Relaxed surfaces of SrGa12O19 (P63/mmc)

Miller indices refer to the conventional cell with roughly a = 5.8 Å, c = 22.8 Å. A slab's termination, or an adsorbate's site, needn't be the most stable one. Unless it was free, the lattice is the bulk crystal's, which may come from another functional.

A (0001) slab (24 Ga, 38 O and 2 Sr atoms), relaxed in r2SCAN+rVV10 with the first 38 atoms held:
64
Lattice="5.7871 0 0 -2.8935 5.0117 0 0 0 36.7348" pbc="T T F"
Ga 0 0 12.014
Ga 0 3.341 12.636
O 0 1.557 13.21
O -1.545 4.233 13.21
O 1.545 4.233 13.21
O 2.894 1.671 13.266
Ga 1.459 0.842 14.502
Ga 4.328 0.842 14.502
Ga 2.894 3.327 14.502
O 0 0 15.431
O 2.894 0.045 15.426
O 1.486 2.483 15.426
O 4.301 2.483 15.426
Ga 0 3.341 16.327
Ga 0 0 17.687
Sr 2.894 1.671 17.687
O 0 1.828 17.687
O -1.31 4.098 17.687
O 1.31 4.098 17.687
Ga 0 3.341 19.047
O 0 0 19.943
O 2.894 0.045 19.948
O 1.486 2.483 19.948
O 4.301 2.483 19.948
Ga 1.459 0.842 20.873
Ga 4.328 0.842 20.873
Ga 2.894 3.327 20.873
O 2.894 1.671 22.108
O 0 1.557 22.165
O -1.545 4.233 22.165
O 1.545 4.233 22.165
Ga 0 3.341 22.739
Ga 0 0 23.361
Ga 2.894 1.671 23.983
O 1.348 0.778 24.557
O 4.439 0.778 24.557
O 0 3.341 24.614
O 2.894 3.455 24.557
Ga 2.894 1.671 8.069
O -1.394 2.536 8.542
O 1.394 2.536 8.542
O 0 4.951 8.542
O 0 0 8.654
Ga 0 1.673 9.508
Ga -1.445 4.175 9.508
Ga 1.445 4.175 9.508
O 0 3.341 10.709
O 1.364 0.788 10.808
O 4.423 0.788 10.808
O 2.894 3.437 10.808
Ga 2.894 1.671 11.436
Ga 0 1.711 25.861
Ga -1.412 4.156 25.861
Ga 1.412 4.156 25.861
O 0 0 26.709
O -1.41 2.527 26.811
O 1.41 2.527 26.811
O 0 4.969 26.811
Ga 2.894 1.671 27.991
Ga 0 0 28.672
Sr 0 3.341 28.949
O 1.514 0.874 29.083
O 4.273 0.874 29.083
O 2.894 3.263 29.083

A (10-10) slab (72 Ga, 114 O and 6 Sr atoms), relaxed in r2SCAN+rVV10:
192
Lattice="5.7871 0 0 0 22.695 0 0 0 32.1058" pbc="T T F"
Sr 2.894 5.674 7.814
O 0 5.674 7.869
O 1.459 3.322 8.327
O 4.328 3.322 8.327
O 1.459 8.025 8.327
O 4.328 8.025 8.327
Ga 0 4.25 9.07
Ga 0 7.098 9.07
Ga 2.894 2.751 9.172
Ga 2.894 8.596 9.172
O 0 12.754 9.401
O 0 21.288 9.401
Ga 0 0.401 9.63
Ga 0 10.947 9.63
O 2.894 12.867 9.604
O 2.894 21.175 9.604
O 1.569 1.069 10.172
O 4.218 1.069 10.172
O 1.333 5.674 10.154
O 4.455 5.674 10.154
O 1.569 10.278 10.172
O 4.218 10.278 10.172
Ga 1.412 13.814 10.306
Ga 4.375 13.814 10.306
Ga 1.412 20.228 10.306
Ga 4.375 20.228 10.306
Ga 2.894 11.421 10.948
O 0 14.869 10.889
O 0 19.174 10.889
Ga 2.894 22.621 10.948
O 0 3.315 10.97
O 2.894 3.342 10.982
Ga 2.894 5.674 11.011
O 0 8.032 10.97
O 2.894 8.006 10.982
O 2.894 15.029 10.967
O 2.894 19.014 10.967
Ga 2.894 17.021 11.386
Ga 1.435 2.455 11.784
Ga 4.352 2.455 11.784
Ga 1.435 8.893 11.784
Ga 4.352 8.893 11.784
O 1.538 12.626 11.881
O 4.249 12.626 11.881
O 1.538 21.416 11.881
O 4.249 21.416 11.881
O 1.306 17.021 12.186
O 4.481 17.021 12.186
Sr 0 5.674 12.357
O 2.894 1.118 12.522
O 2.894 10.229 12.522
O 0 1.187 12.656
O 0 10.161 12.656
O 2.894 5.674 12.842
Ga 0 12.006 12.788
Ga 2.894 13.845 12.802
Ga 0 15.686 12.799
Ga 0 18.357 12.799
Ga 2.894 20.197 12.802
Ga 0 22.036 12.788
O 1.422 3.364 13.446
O 4.365 3.364 13.446
O 1.422 7.984 13.446
O 4.365 7.984 13.446
O 1.476 14.749 13.615
O 4.311 14.749 13.615
O 1.476 19.293 13.615
O 4.311 19.293 13.615
Ga 2.894 0.622 14.328
Ga 0 2.482 14.288
Ga 2.894 4.31 14.28
Ga 2.894 7.038 14.28
Ga 0 8.865 14.288
Ga 2.894 10.725 14.328
O 2.894 12.611 14.415
O 0 17.021 14.362
O 2.894 21.431 14.415
O 0 12.572 14.549
O 0 21.471 14.549
Sr 2.894 17.021 14.629
O 1.612 5.674 15.093
O 4.175 5.674 15.093
O 1.347 1.18 15.232
O 4.44 1.18 15.232
O 1.347 10.167 15.232
O 4.44 10.167 15.232
Ga 1.46 13.836 15.287
Ga 4.327 13.836 15.287
Ga 1.46 20.207 15.287
Ga 4.327 20.207 15.287
Ga 0 5.674 15.92
O 0 3.406 15.98
O 2.894 3.412 16.036
O 0 7.941 15.98
O 2.894 7.935 16.036
Ga 0 0 16.053
Ga 0 11.347 16.053
O 0 14.754 16.126
O 2.894 14.76 16.07
O 0 19.289 16.126
O 2.894 19.283 16.07
Ga 0 17.021 16.186
Ga 1.46 2.488 16.819
Ga 4.327 2.488 16.819
Ga 1.46 8.859 16.819
Ga 4.327 8.859 16.819
O 1.347 12.527 16.874
O 4.44 12.527 16.874
O 1.347 21.515 16.874
O 4.44 21.515 16.874
O 1.612 17.021 17.013
O 4.175 17.021 17.013
Sr 2.894 5.674 17.477
O 0 1.224 17.557
O 0 10.123 17.557
O 2.894 1.264 17.691
O 0 5.674 17.744
O 2.894 10.084 17.691
Ga 2.894 11.97 17.777
Ga 0 13.83 17.817
Ga 2.894 15.657 17.826
Ga 2.894 18.385 17.826
Ga 0 20.212 17.817
Ga 2.894 22.073 17.777
O 1.476 3.402 18.491
O 4.311 3.402 18.491
O 1.476 7.946 18.491
O 4.311 7.946 18.491
O 1.422 14.711 18.659
O 4.365 14.711 18.659
O 1.422 19.331 18.659
O 4.365 19.331 18.659
Ga 0 0.659 19.317
Ga 2.894 2.498 19.304
Ga 0 4.338 19.307
Ga 0 7.009 19.307
Ga 2.894 8.85 19.304
Ga 0 10.689 19.317
O 2.894 17.021 19.263
O 0 12.534 19.449
O 0 21.508 19.449
O 2.894 12.465 19.584
O 2.894 21.577 19.584
Sr 0 17.021 19.748
O 1.306 5.674 19.92
O 4.481 5.674 19.92
O 1.538 1.279 20.225
O 4.249 1.279 20.225
O 1.538 10.069 20.225
O 4.249 10.069 20.225
Ga 1.435 13.802 20.322
Ga 4.352 13.802 20.322
Ga 1.435 20.24 20.322
Ga 4.352 20.24 20.322
Ga 2.894 5.674 20.72
O 2.894 3.681 21.139
O 2.894 7.666 21.139
O 0 14.663 21.136
O 2.894 14.689 21.124
Ga 2.894 17.021 21.094
O 0 19.38 21.136
O 2.894 19.353 21.124
Ga 2.894 0.074 21.158
O 0 3.521 21.217
O 0 7.826 21.217
Ga 2.894 11.274 21.158
Ga 1.412 2.467 21.799
Ga 4.375 2.467 21.799
Ga 1.412 8.881 21.799
Ga 4.375 8.881 21.799
O 1.569 12.417 21.934
O 4.218 12.417 21.934
O 1.569 21.626 21.934
O 4.218 21.626 21.934
O 1.333 17.021 21.951
O 4.455 17.021 21.951
O 2.894 1.52 22.502
O 2.894 9.828 22.502
Ga 0 11.748 22.475
Ga 0 22.294 22.475
O 0 1.407 22.705
O 0 9.941 22.705
Ga 2.894 14.099 22.934
Ga 2.894 19.944 22.934
Ga 0 15.597 23.036
Ga 0 18.445 23.036
O 1.459 14.67 23.778
O 4.328 14.67 23.778
O 1.459 19.373 23.778
O 4.328 19.373 23.778
O 0 17.021 24.237
Sr 2.894 17.021 24.292

A (10-13) slab (72 Ga, 114 O and 6 Sr atoms), relaxed in r2SCAN+rVV10 with the first 72 atoms held:
192
Lattice="5.7871 0 0 2.8935 27.2235 0 0 0 28.7818" pbc="T T F"
O 5.787 3.822 11.919
Sr 5.787 1.039 12.025
Ga 5.787 7.096 12.029
O 2.894 0.952 12.156
Ga 5.787 10.604 12.366
O 1.545 6.125 12.456
O 4.242 6.125 12.456
Ga 5.787 14.19 12.721
Ga 5.787 20.246 12.726
Ga 5.787 26.206 12.666
Ga 1.435 4.152 13.094
Ga 4.352 4.152 13.094
O 2.894 8.549 13.128
O 5.787 8.659 13.065
Ga 2.894 12.133 13.363
O 1.583 13.685 13.483
O 4.204 13.685 13.483
O 1.408 10.909 13.58
O 4.379 10.909 13.58
O 2.894 21.825 13.635
O 2.894 24.537 13.564
O 5.787 24.508 13.599
Ga 2.894 6.692 13.766
Ga 4.328 17.311 13.778
Ga 7.246 17.311 13.778
O 2.894 18.798 13.77
O 5.787 21.809 13.761
Ga 4.352 23.297 13.753
Ga 7.222 23.297 13.753
O 2.894 16.1 13.932
O 5.787 18.783 13.896
O 1.408 2.475 13.951
O 4.379 2.475 13.951
O 5.787 16.07 13.967
O 4.477 26.922 14.048
O 7.097 26.922 14.048
Ga 2.894 1.251 14.169
O 2.894 4.835 14.403
Ga 1.435 9.231 14.438
Ga 4.352 9.231 14.438
O 5.787 4.725 14.466
Ga 2.894 20.361 14.806
Ga 2.894 26.418 14.81
Ga 2.894 14.401 14.865
O 1.545 7.259 15.075
O 4.242 7.259 15.075
Ga 5.787 2.78 15.165
O 2.894 12.431 15.375
Ga 5.787 6.288 15.502
Sr 5.787 12.345 15.507
O 5.787 9.562 15.613
O 4.379 23.161 15.632
O 7.195 23.161 15.632
O 2.894 9.541 15.653
O 4.439 17.493 15.843
O 7.135 17.493 15.843
Ga 5.787 21.924 15.825
Ga 5.787 15.915 15.885
Ga 5.787 18.92 15.855
O 4.439 20.347 15.866
O 7.135 20.347 15.866
O 2.894 1.054 16.097
O 5.787 1.075 16.056
O 4.379 14.678 16.078
O 7.195 14.678 16.078
Ga 2.894 4.328 16.207
Sr 5.787 25.495 16.203
O 2.894 25.408 16.334
Ga 2.894 7.836 16.544
O 1.348 3.357 16.634
O 4.439 3.357 16.634
Ga 2.894 23.438 16.844
O 2.894 6.396 7.734
O 5.787 6.422 7.699
O 5.787 3.304 8.041
Sr 2.894 4.02 8.066
Ga 2.894 13.319 8.122
O 1.366 8.864 8.285
O 4.421 8.864 8.285
Ga 2.894 9.71 8.286
Ga 1.43 6.888 8.74
Ga 4.357 6.888 8.74
Ga 5.787 1.643 8.773
O 2.894 11.492 8.79
O 2.894 27.038 8.776
O 5.787 11.303 9.121
Ga 2.894 17.105 9.184
O 5.787 27.142 9.216
O 1.483 13.714 9.299
O 4.304 13.714 9.299
O 4.516 16.416 9.259
O 7.059 16.416 9.259
O 5.787 24.581 9.334
Ga 5.787 14.822 9.416
Ga 5.787 9.416 9.504
Ga 4.356 25.911 9.504
Ga 7.218 25.911 9.504
O 5.787 18.975 9.631
O 5.787 21.547 9.599
O 2.894 24.672 9.646
O 2.894 18.863 9.679
O 2.894 21.369 9.691
O 1.483 5.171 9.759
O 4.304 5.171 9.759
Ga 4.406 20.262 9.75
Ga 7.168 20.262 9.75
O 1.321 2.193 9.993
O 4.466 2.193 9.993
Ga 5.787 4.02 9.98
O 5.787 7.606 10.229
Ga 1.412 11.92 10.232
Ga 4.375 11.92 10.232
O 2.894 7.453 10.278
Ga 2.894 1.425 10.422
Ga 5.787 23.206 10.506
Ga 5.787 17.263 10.634
O 1.388 10.036 10.932
O 4.399 10.036 10.932
Ga 2.894 5.575 10.988
O 5.787 15.269 11.241
Ga 2.894 8.97 11.33
O 2.894 12.4 11.359
O 4.309 25.999 11.432
O 7.266 25.999 11.432
O 5.787 12.424 11.528
Sr 2.894 14.902 11.517
Ga 2.894 21.808 11.615
Ga 2.894 24.759 11.584
O 4.233 20.244 11.703
O 7.341 20.244 11.703
O 4.276 23.111 11.674
O 7.298 23.111 11.674
O 4.288 17.483 11.843
O 7.286 17.483 11.843
Ga 2.894 18.767 11.795
O 2.894 3.914 11.913
Ga 2.894 11.271 16.785
Ga 2.894 17.516 16.89
O 2.894 5.887 17.246
Ga 1.414 1.49 17.291
Ga 4.373 1.49 17.291
O 5.787 5.781 17.307
Ga 5.787 9.32 17.564
O 1.303 11.048 17.606
O 4.484 11.048 17.606
O 2.894 21.74 17.643
O 1.503 8.178 17.736
O 4.284 8.178 17.736
O 5.787 19.095 17.825
O 5.787 21.79 17.78
O 2.894 19.053 17.874
Ga 4.322 14.662 17.972
Ga 7.252 14.662 17.972
O 5.787 16.109 17.966
Ga 4.287 20.498 18.033
Ga 7.287 20.498 18.033
Ga 5.787 3.956 18.06
O 2.894 16.08 18.055
O 2.894 13.43 18.168
Ga 2.894 25.795 18.179
O 4.227 24.252 18.267
O 7.347 24.252 18.267
O 4.372 26.925 18.269
O 7.202 26.925 18.269
O 5.787 13.501 18.355
O 5.787 2.078 18.459
Ga 5.787 23.439 18.566
O 2.894 1.93 18.743
Ga 1.437 6.486 18.749
Ga 4.35 6.486 18.749
Ga 5.787 11.502 19.059
Ga 5.787 17.678 19.148
Ga 2.894 3.717 19.265
O 1.354 4.533 19.278
O 4.433 4.533 19.278
Ga 2.894 0.132 19.384
O 5.787 9.717 19.458
Sr 2.894 9.34 19.596
O 5.787 6.937 19.823
O 2.894 6.962 19.786
O 4.259 20.374 19.86
O 7.315 20.374 19.86
Ga 2.894 13.172 20.036
Ga 2.894 16.264 20.013
Ga 2.894 19.126 19.98
O 4.191 17.641 20.108
O 7.384 17.641 20.108
O 1.592 14.836 20.152
O 4.195 14.836 20.152
Ga 5.787 13.742 20.35
O 4.483 12.293 20.421
O 7.091 12.293 20.421

A (10-12) slab (72 Ga, 114 O and 6 Sr atoms), relaxed in r2SCAN+rVV10:
192
Lattice="5.7871 0 0 0 24.8099 0 0 0 32.498" pbc="T T F"
O 2.894 12.203 8.379
Ga 2.894 10.834 9.514
Ga 2.894 13.569 9.631
O 0 18.124 9.561
O 2.894 17.974 9.727
Ga 1.413 16.812 9.983
Ga 4.374 16.812 9.983
O 2.894 15.459 10.073
O 0 15.608 10.093
O 0 2.679 10.31
O 2.894 2.886 10.305
Ga 2.894 6.217 10.298
O 1.366 5.352 10.415
O 4.421 5.352 10.415
O 1.421 10.369 10.45
O 4.366 10.369 10.45
O 2.894 8.01 10.519
O 1.317 13.087 10.466
O 4.47 13.087 10.466
Ga 0 11.602 10.634
Ga 0 19.629 10.566
O 1.415 23.142 10.698
O 4.372 23.142 10.698
O 0 7.925 10.772
Sr 2.894 0.628 10.909
Ga 1.385 3.505 11.129
Ga 4.402 3.505 11.129
Ga 2.894 22.285 11.207
O 1.547 20.116 11.304
O 4.24 20.116 11.304
Ga 0 6.157 11.481
Ga 0 14.108 11.48
Ga 2.894 18.773 11.514
Ga 1.47 8.754 11.632
Ga 4.317 8.754 11.632
O 1.536 17.274 11.902
O 4.251 17.274 11.902
Ga 0 23.245 11.942
Ga 2.894 15.793 12.294
O 0 12.157 12.438
O 0 4.506 12.534
O 1.477 2.08 12.587
O 4.31 2.08 12.587
O 1.47 14.627 12.628
O 4.317 14.627 12.628
O 2.894 4.422 12.688
Sr 2.894 12.162 12.704
O 1.38 7.02 12.814
O 4.407 7.02 12.814
O 2.894 9.497 12.76
O 0 9.405 12.914
Ga 0 17.438 13.002
O 0 21.741 13.043
O 2.894 21.792 12.981
Ga 0 1.1 13.211
O 1.266 24.296 13.159
O 4.521 24.296 13.159
Ga 2.894 6.102 13.401
Ga 1.461 20.635 13.394
Ga 4.326 20.635 13.394
O 2.894 19.159 13.478
Ga 2.894 2.775 13.644
O 0 19.181 13.64
Ga 0 11.044 13.882
Ga 0 7.788 14.043
Ga 2.894 24.259 14.082
O 2.894 16.22 14.239
Ga 0 4.363 14.358
O 0 16.226 14.376
Ga 1.457 14.735 14.535
Ga 4.33 14.735 14.535
Ga 2.894 9.491 14.766
O 1.601 11.076 14.78
O 4.186 11.076 14.78
O 2.894 1.195 14.923
O 0 13.622 14.931
O 2.894 13.562 14.867
Ga 2.894 17.966 14.943
O 0 1.104 15.072
O 1.531 3.492 15.067
O 4.256 3.492 15.067
O 0 6.078 15.164
O 1.399 8.391 15.237
O 4.388 8.391 15.237
O 2.894 5.998 15.293
O 1.427 20.851 15.269
O 4.36 20.851 15.269
Sr 0 23.318 15.515
O 2.894 23.252 15.613
Ga 0 19.704 15.691
O 1.355 18.117 15.977
O 4.433 18.117 15.977
Ga 1.436 1.749 16.125
Ga 4.351 1.749 16.125
Ga 2.894 11.971 16.096
Ga 2.894 4.306 16.249
Ga 0 16.711 16.249
Ga 1.436 6.862 16.373
Ga 4.351 6.862 16.373
Ga 2.894 21.451 16.402
O 1.355 15.305 16.521
O 4.433 15.305 16.521
Ga 0 13.717 16.807
O 2.894 10.169 16.885
Sr 0 10.104 16.983
O 2.894 2.613 17.205
O 1.427 12.57 17.229
O 4.36 12.57 17.229
O 1.399 0.221 17.261
O 4.388 0.221 17.261
O 0 2.534 17.334
O 1.531 5.119 17.431
O 4.256 5.119 17.431
O 0 7.508 17.426
O 2.894 7.417 17.575
Ga 2.894 15.456 17.555
O 0 19.8 17.567
O 2.894 19.859 17.631
O 1.601 22.346 17.718
O 4.186 22.346 17.718
Ga 2.894 23.931 17.732
Ga 1.457 18.686 17.963
Ga 4.33 18.686 17.963
Ga 0 4.249 18.14
O 0 17.195 18.122
O 2.894 17.201 18.259
Ga 2.894 9.163 18.416
Ga 0 0.823 18.455
Ga 0 22.377 18.616
Ga 2.894 5.836 18.854
O 0 14.24 18.858
O 2.894 14.262 19.02
Ga 2.894 2.509 19.097
Ga 1.461 12.786 19.104
Ga 4.326 12.786 19.104
Ga 0 7.511 19.287
O 1.266 9.125 19.339
O 4.521 9.125 19.339
O 2.894 11.63 19.517
O 0 11.68 19.455
Ga 0 15.983 19.496
O 0 24.016 19.584
O 1.38 1.591 19.684
O 4.407 1.591 19.684
O 2.894 23.925 19.738
O 2.894 4.189 19.81
Sr 2.894 21.26 19.794
O 1.477 6.531 19.911
O 4.31 6.531 19.911
O 1.47 18.795 19.87
O 4.317 18.795 19.87
O 0 4.105 19.964
O 0 21.265 20.06
Ga 2.894 17.628 20.204
Ga 0 10.176 20.556
O 1.536 16.148 20.596
O 4.251 16.148 20.596
Ga 1.47 24.667 20.866
Ga 4.317 24.667 20.866
Ga 0 2.455 21.017
Ga 2.894 14.648 20.984
Ga 0 19.314 21.018
O 1.547 13.305 21.194
O 4.24 13.305 21.194
Ga 2.894 11.136 21.291
Ga 1.385 5.107 21.369
Ga 4.402 5.107 21.369
Sr 2.894 7.983 21.589
O 0 0.687 21.726
O 1.415 10.279 21.8
O 4.372 10.279 21.8
Ga 0 13.793 21.932
Ga 0 21.819 21.864
O 2.894 0.601 21.979
O 1.317 20.334 22.032
O 4.47 20.334 22.032
O 1.421 23.052 22.048
O 4.366 23.052 22.048
O 1.366 3.259 22.083
O 4.421 3.259 22.083
Ga 2.894 2.394 22.2
O 2.894 5.726 22.193
O 0 5.932 22.188
O 0 17.814 22.405
O 2.894 17.962 22.425
Ga 1.413 16.61 22.515
Ga 4.374 16.61 22.515
O 2.894 15.447 22.771
O 0 15.298 22.937
Ga 2.894 19.852 22.867
Ga 2.894 22.588 22.984
O 2.894 21.218 24.119
